Relaxed point defects in ScSbS3 (Pnma)

Each is one defect in a periodic cell, named by the atoms that it adds and removes. Nearby atoms may have rearranged, and its site needn't be the most stable one. Unless it was free, the lattice is the bulk crystal's, which may come from another functional.

One Sc vacancy (S36Sb12Sc11, net moment 1 μB), relaxed in r2SCAN:
59
Lattice="9.4726 3.7637 0 0 11.291 0 -9.4726 11.291 13.2881" pbc="T T T"
S 6.384 4.795 0.18
S 6.45 8.473 0.341
S 6.322 12.267 0.297
Sc 1.58 4.71 0.378
Sc 1.484 8.462 0.51
S 0.124 2.617 1.265
S 0.09 6.538 1.449
S 0.032 10.252 1.575
Sb 4.266 14.073 1.903
Sb 4.324 10.369 2.119
Sb 4.247 6.545 2.164
S 2.793 12.191 2.634
S 2.698 4.649 2.757
S 2.761 8.479 2.818
S -1.858 4.635 3.813
S -1.953 8.448 3.836
S -1.918 12.223 3.873
Sb -0.405 6.573 4.549
Sb -0.427 10.319 4.607
Sb -0.379 14.048 4.734
S 4.775 10.335 5.122
S 4.761 17.851 5.13
S 4.745 14.099 5.174
Sc -3.32 8.471 6.129
Sc -3.329 12.177 6.127
Sc -3.298 15.99 6.065
S 1.57 15.978 6.352
S 1.562 8.464 6.454
S 1.545 12.236 6.458
S -1.549 17.843 6.8
S -1.592 10.331 6.851
S -1.581 14.101 6.889
Sc 3.291 10.344 7.163
Sc 3.307 14.081 7.219
Sc 3.284 17.891 7.181
S -4.786 8.438 8.142
S -4.754 15.981 8.106
S -4.801 12.248 8.16
Sb 0.331 16.022 8.473
Sb 0.413 12.225 8.717
Sb 0.397 19.775 8.71
S 1.841 14.168 9.442
S 1.849 17.837 9.423
S 1.951 21.642 9.444
S -2.535 17.775 10.397
S -2.678 14.143 10.565
S -2.944 21.685 10.61
Sb -4.151 16.095 11.165
Sb -4.326 12.362 11.354
Sb -4.483 19.918 11.647
S -0.014 19.82 11.713
S -0.049 23.635 11.81
Sc -1.51 17.953 12.642
Sc -1.404 21.673 12.733
Sc -1.505 14.109 12.945
S -6.144 14.29 12.943
S -6.084 21.482 12.968
S -9.008 12.496 13.094
S -6.253 17.914 13.111
